Relaxed structures from a DFT study of CH4 adsorbed on bare Al(111)

They can include metastable forms and reference structures, such as a clean host or a free molecule. Learned potentials proposed many of the starting structures, and made any amorphous part.

The free adsorbate (CH4), relaxed in r2SCAN+rVV10:
5
CH4
C 0 0 0
H 1.07 0.178 -0.076
H -0.386 -0.311 -0.968
H -0.498 0.915 0.311
H -0.186 -0.782 0.733

A slab (Al64CH4), relaxed in r2SCAN+rVV10 with the first 32 atoms held:
69
Lattice="11.281 0 0 -5.6405 9.7697 0 0 0 24" pbc="T T F"
Al 0 1.628 5
Al 2.82 1.628 5
Al 5.641 1.628 5
Al 8.461 1.628 5
Al -1.41 4.071 5
Al 1.41 4.071 5
Al 4.23 4.071 5
Al 7.051 4.071 5
Al -2.82 6.513 5
Al 0 6.513 5
Al 2.82 6.513 5
Al 5.641 6.513 5
Al -4.23 8.956 5
Al -1.41 8.956 5
Al 1.41 8.956 5
Al 4.23 8.956 5
Al 1.41 0.814 7.303
Al 4.23 0.814 7.303
Al 7.051 0.814 7.303
Al 9.871 0.814 7.303
Al 0 3.257 7.303
Al 2.82 3.257 7.303
Al 5.641 3.257 7.303
Al 8.461 3.257 7.303
Al -1.41 5.699 7.303
Al 1.41 5.699 7.303
Al 4.23 5.699 7.303
Al 7.051 5.699 7.303
Al -2.82 8.141 7.303
Al 0 8.141 7.303
Al 2.82 8.141 7.303
Al 5.641 8.141 7.303
Al 2.807 0.008 9.625
Al 5.626 0.008 9.623
Al 8.448 0.006 9.622
Al 11.269 0.006 9.624
Al 1.399 2.449 9.624
Al 4.217 2.45 9.625
Al 7.036 2.45 9.622
Al 9.859 2.447 9.615
Al -0.011 4.893 9.616
Al 2.808 4.892 9.625
Al 5.626 4.893 9.625
Al 8.445 4.894 9.617
Al -1.424 7.336 9.622
Al 1.398 7.335 9.622
Al 4.218 7.334 9.625
Al 7.037 7.335 9.625
Al 8.443 1.638 11.946
Al -1.428 4.08 11.929
Al 7.032 4.081 11.95
Al -0.018 6.523 11.946
Al 1.392 8.966 11.949
Al -0.018 1.638 11.951
Al 2.802 1.638 11.957
Al 5.622 1.639 11.954
Al 1.392 4.08 11.952
Al 4.212 4.081 11.956
Al -2.839 6.523 11.951
Al 2.802 6.523 11.954
Al 5.622 6.523 11.957
Al -4.249 8.966 11.957
Al -1.429 8.966 11.955
Al 4.212 8.966 11.954
H -0.74 3.433 15.316
H 8.786 3.71 15.34
H -1.376 5.092 15.338
C -1.532 4.075 15.696
H -1.518 4.066 16.784

A slab (Al64CH4), relaxed in r2SCAN+rVV10 with the first 32 atoms held:
69
Lattice="11.281 0 0 -5.6405 9.7697 0 0 0 24" pbc="T T F"
Al 0 1.628 5
Al 2.82 1.628 5
Al 5.641 1.628 5
Al 8.461 1.628 5
Al -1.41 4.071 5
Al 1.41 4.071 5
Al 4.23 4.071 5
Al 7.051 4.071 5
Al -2.82 6.513 5
Al 0 6.513 5
Al 2.82 6.513 5
Al 5.641 6.513 5
Al -4.23 8.956 5
Al -1.41 8.956 5
Al 1.41 8.956 5
Al 4.23 8.956 5
Al 1.41 0.814 7.303
Al 4.23 0.814 7.303
Al 7.051 0.814 7.303
Al 9.871 0.814 7.303
Al 0 3.257 7.303
Al 2.82 3.257 7.303
Al 5.641 3.257 7.303
Al 8.461 3.257 7.303
Al -1.41 5.699 7.303
Al 1.41 5.699 7.303
Al 4.23 5.699 7.303
Al 7.051 5.699 7.303
Al -2.82 8.141 7.303
Al 0 8.141 7.303
Al 2.82 8.141 7.303
Al 5.641 8.141 7.303
Al 2.809 0.006 9.616
Al 5.629 0.007 9.625
Al 8.447 0.008 9.625
Al 11.266 0.007 9.617
Al 7.038 2.45 9.625
Al 1.396 2.452 9.616
Al 4.22 2.451 9.62
Al 9.856 2.451 9.624
Al -0.014 4.894 9.625
Al 2.807 4.894 9.623
Al 5.628 4.892 9.623
Al 8.448 4.892 9.625
Al -1.422 7.334 9.625
Al 1.396 7.335 9.625
Al 4.216 7.335 9.623
Al 7.038 7.333 9.621
Al -0.019 1.639 11.943
Al 2.803 1.639 11.934
Al -4.248 8.966 11.94
Al 5.622 1.639 11.955
Al 8.442 1.639 11.957
Al -1.429 4.082 11.957
Al 1.391 4.082 11.95
Al 4.212 4.081 11.95
Al 7.032 4.081 11.955
Al -2.838 6.524 11.956
Al -0.018 6.524 11.957
Al 2.801 6.524 11.953
Al 5.622 6.524 11.95
Al -1.428 8.966 11.953
Al 1.392 8.966 11.957
Al 4.212 8.967 11.952
H 2.568 0.512 15.322
H 1.631 2.022 15.319
H 0.793 0.456 15.372
C 1.674 1.003 15.703
H 1.705 1.024 16.79

A slab (Al64CH4), relaxed in r2SCAN+rVV10 with the first 32 atoms held:
69
Lattice="11.281 0 0 -5.6405 9.7697 0 0 0 24" pbc="T T F"
Al 0 1.628 5
Al 2.82 1.628 5
Al 5.641 1.628 5
Al 8.461 1.628 5
Al -1.41 4.071 5
Al 1.41 4.071 5
Al 4.23 4.071 5
Al 7.051 4.071 5
Al -2.82 6.513 5
Al 0 6.513 5
Al 2.82 6.513 5
Al 5.641 6.513 5
Al -4.23 8.956 5
Al -1.41 8.956 5
Al 1.41 8.956 5
Al 4.23 8.956 5
Al 1.41 0.814 7.303
Al 4.23 0.814 7.303
Al 7.051 0.814 7.303
Al 9.871 0.814 7.303
Al 0 3.257 7.303
Al 2.82 3.257 7.303
Al 5.641 3.257 7.303
Al 8.461 3.257 7.303
Al -1.41 5.699 7.303
Al 1.41 5.699 7.303
Al 4.23 5.699 7.303
Al 7.051 5.699 7.303
Al -2.82 8.141 7.303
Al 0 8.141 7.303
Al 2.82 8.141 7.303
Al 5.641 8.141 7.303
Al 2.808 0.007 9.624
Al 5.626 0.008 9.625
Al 8.446 0.009 9.621
Al 11.269 0.008 9.621
Al 1.397 2.45 9.622
Al 4.218 2.449 9.624
Al 7.037 2.45 9.625
Al 9.857 2.451 9.623
Al -0.015 4.892 9.623
Al 2.807 4.89 9.618
Al 5.629 4.891 9.623
Al 8.448 4.892 9.625
Al -1.424 7.335 9.625
Al 1.394 7.336 9.618
Al 4.219 7.335 9.614
Al 7.039 7.335 9.624
Al -0.019 1.639 11.95
Al 1.391 4.081 11.949
Al 2.801 6.523 11.932
Al 5.623 6.523 11.948
Al 4.212 8.966 11.942
Al 2.802 1.639 11.953
Al 5.622 1.639 11.956
Al 8.442 1.638 11.955
Al -1.429 4.081 11.956
Al 4.212 4.081 11.952
Al 7.032 4.081 11.957
Al -2.839 6.523 11.956
Al -0.019 6.524 11.953
Al -4.249 8.966 11.954
Al -1.429 8.966 11.956
Al 1.391 8.966 11.952
H 3.939 6.39 15.32
H 3.23 8.02 15.332
H 2.174 6.592 15.38
C 3.127 7.003 15.709
H 3.164 7.012 16.797

A slab (Al64CH4), relaxed in rev-vdW-DF2 with the first 32 atoms held:
69
Lattice="11.4311 0 0 -5.7155 9.8996 0 0 0 24.3192" pbc="T T F"
Al 0 1.65 5.066
Al 2.857 1.65 5.066
Al 5.716 1.65 5.066
Al 8.573 1.65 5.066
Al -1.429 4.125 5.066
Al 1.429 4.125 5.066
Al 4.286 4.125 5.066
Al 7.145 4.125 5.066
Al -2.857 6.6 5.066
Al 0 6.6 5.066
Al 2.857 6.6 5.066
Al 5.716 6.6 5.066
Al -4.286 9.075 5.066
Al -1.429 9.075 5.066
Al 1.429 9.075 5.066
Al 4.286 9.075 5.066
Al 1.429 0.825 7.4
Al 4.286 0.825 7.4
Al 7.145 0.825 7.4
Al 10.002 0.825 7.4
Al 0 3.3 7.4
Al 2.858 3.3 7.4
Al 5.716 3.3 7.4
Al 8.573 3.3 7.4
Al -1.429 5.775 7.4
Al 1.429 5.775 7.4
Al 4.286 5.775 7.4
Al 7.145 5.775 7.4
Al -2.857 8.249 7.4
Al 0 8.249 7.4
Al 2.858 8.249 7.4
Al 5.716 8.249 7.4
Al -1.419 2.466 9.742
Al -2.853 4.947 9.743
Al 0.013 4.946 9.741
Al 1.441 2.468 9.755
Al 4.295 2.47 9.755
Al 7.151 2.469 9.751
Al 2.869 4.944 9.756
Al 5.723 4.945 9.756
Al -4.279 7.421 9.756
Al -1.421 7.423 9.751
Al 1.44 7.42 9.752
Al 4.296 7.419 9.756
Al -5.705 9.893 9.756
Al -2.849 9.895 9.756
Al 0.008 9.895 9.753
Al 2.867 9.893 9.752
Al 0.022 1.638 12.122
Al 2.879 1.638 12.131
Al 5.736 1.638 12.126
Al 8.594 1.638 12.114
Al -1.408 4.113 12.084
Al 1.45 4.112 12.122
Al 4.308 4.112 12.13
Al 7.165 4.113 12.119
Al -2.837 6.588 12.119
Al 0.021 6.588 12.113
Al 2.879 6.588 12.127
Al 5.736 6.588 12.131
Al -4.265 9.063 12.13
Al -1.408 9.063 12.126
Al 1.45 9.063 12.119
Al 4.308 9.063 12.127
H -0.577 3.716 15.502
H 9.063 3.729 15.515
H -1.462 5.274 15.519
C -1.466 4.237 15.879
H -1.458 4.229 16.975

A slab (Al64CH4), relaxed in vdW-DF2 with the first 32 atoms held:
69
Lattice="11.5698 0 0 -5.7849 10.0198 0 0 0 24.6144" pbc="T T F"
Al 0 1.67 5.128
Al 2.892 1.67 5.128
Al 5.785 1.67 5.128
Al 8.678 1.67 5.128
Al -1.446 4.175 5.128
Al 1.446 4.175 5.128
Al 4.338 4.175 5.128
Al 7.231 4.175 5.128
Al -2.892 6.68 5.128
Al 0 6.68 5.128
Al 2.892 6.68 5.128
Al 5.785 6.68 5.128
Al -4.338 9.185 5.128
Al -1.446 9.185 5.128
Al 1.446 9.185 5.128
Al 4.338 9.185 5.128
Al 1.446 0.835 7.49
Al 4.338 0.835 7.49
Al 7.231 0.835 7.49
Al 10.124 0.835 7.49
Al 0 3.34 7.49
Al 2.892 3.34 7.49
Al 5.785 3.34 7.49
Al 8.678 3.34 7.49
Al -1.446 5.845 7.49
Al 1.446 5.845 7.49
Al 4.338 5.845 7.49
Al 7.231 5.845 7.49
Al -2.892 8.349 7.49
Al 0 8.349 7.49
Al 2.892 8.349 7.49
Al 5.785 8.349 7.49
Al -1.419 2.487 9.858
Al 1.473 2.49 9.876
Al 4.36 2.491 9.874
Al 7.25 2.49 9.861
Al -2.871 5 9.856
Al 0.029 4.998 9.864
Al 2.917 4.996 9.877
Al 5.804 4.998 9.872
Al -4.317 7.504 9.875
Al -1.424 7.504 9.87
Al 1.471 7.501 9.872
Al 4.363 7.501 9.877
Al -5.76 10.004 9.877
Al -2.87 10.007 9.875
Al 0.021 10.006 9.87
Al 2.917 10.003 9.869
Al -1.405 4.152 12.237
Al 0.04 1.647 12.286
Al 2.933 1.646 12.292
Al 5.824 1.646 12.279
Al 8.717 1.647 12.259
Al 1.486 4.151 12.288
Al 4.379 4.151 12.29
Al 7.27 4.151 12.256
Al -2.853 6.657 12.273
Al 0.039 6.656 12.275
Al 2.932 6.656 12.288
Al 5.826 6.656 12.292
Al -4.298 9.161 12.292
Al -1.407 9.162 12.28
Al 1.486 9.162 12.276
Al 4.379 9.162 12.288
H 8.434 3.087 15.791
H -1.451 3.659 15.782
H -2.789 4.833 15.782
C 9.113 3.862 16.15
H 9.118 3.867 17.24

The free adsorbate (CH4), relaxed in rev-vdW-DF2:
5
CH4
C 0 0 0
H 1.078 0.179 -0.077
H -0.389 -0.314 -0.975
H -0.502 0.922 0.314
H -0.188 -0.787 0.738

The free adsorbate (CH4), relaxed in vdW-DF2:
5
CH4
C 0 0 0
H 1.072 0.178 -0.077
H -0.386 -0.312 -0.97
H -0.499 0.916 0.312
H -0.187 -0.783 0.734
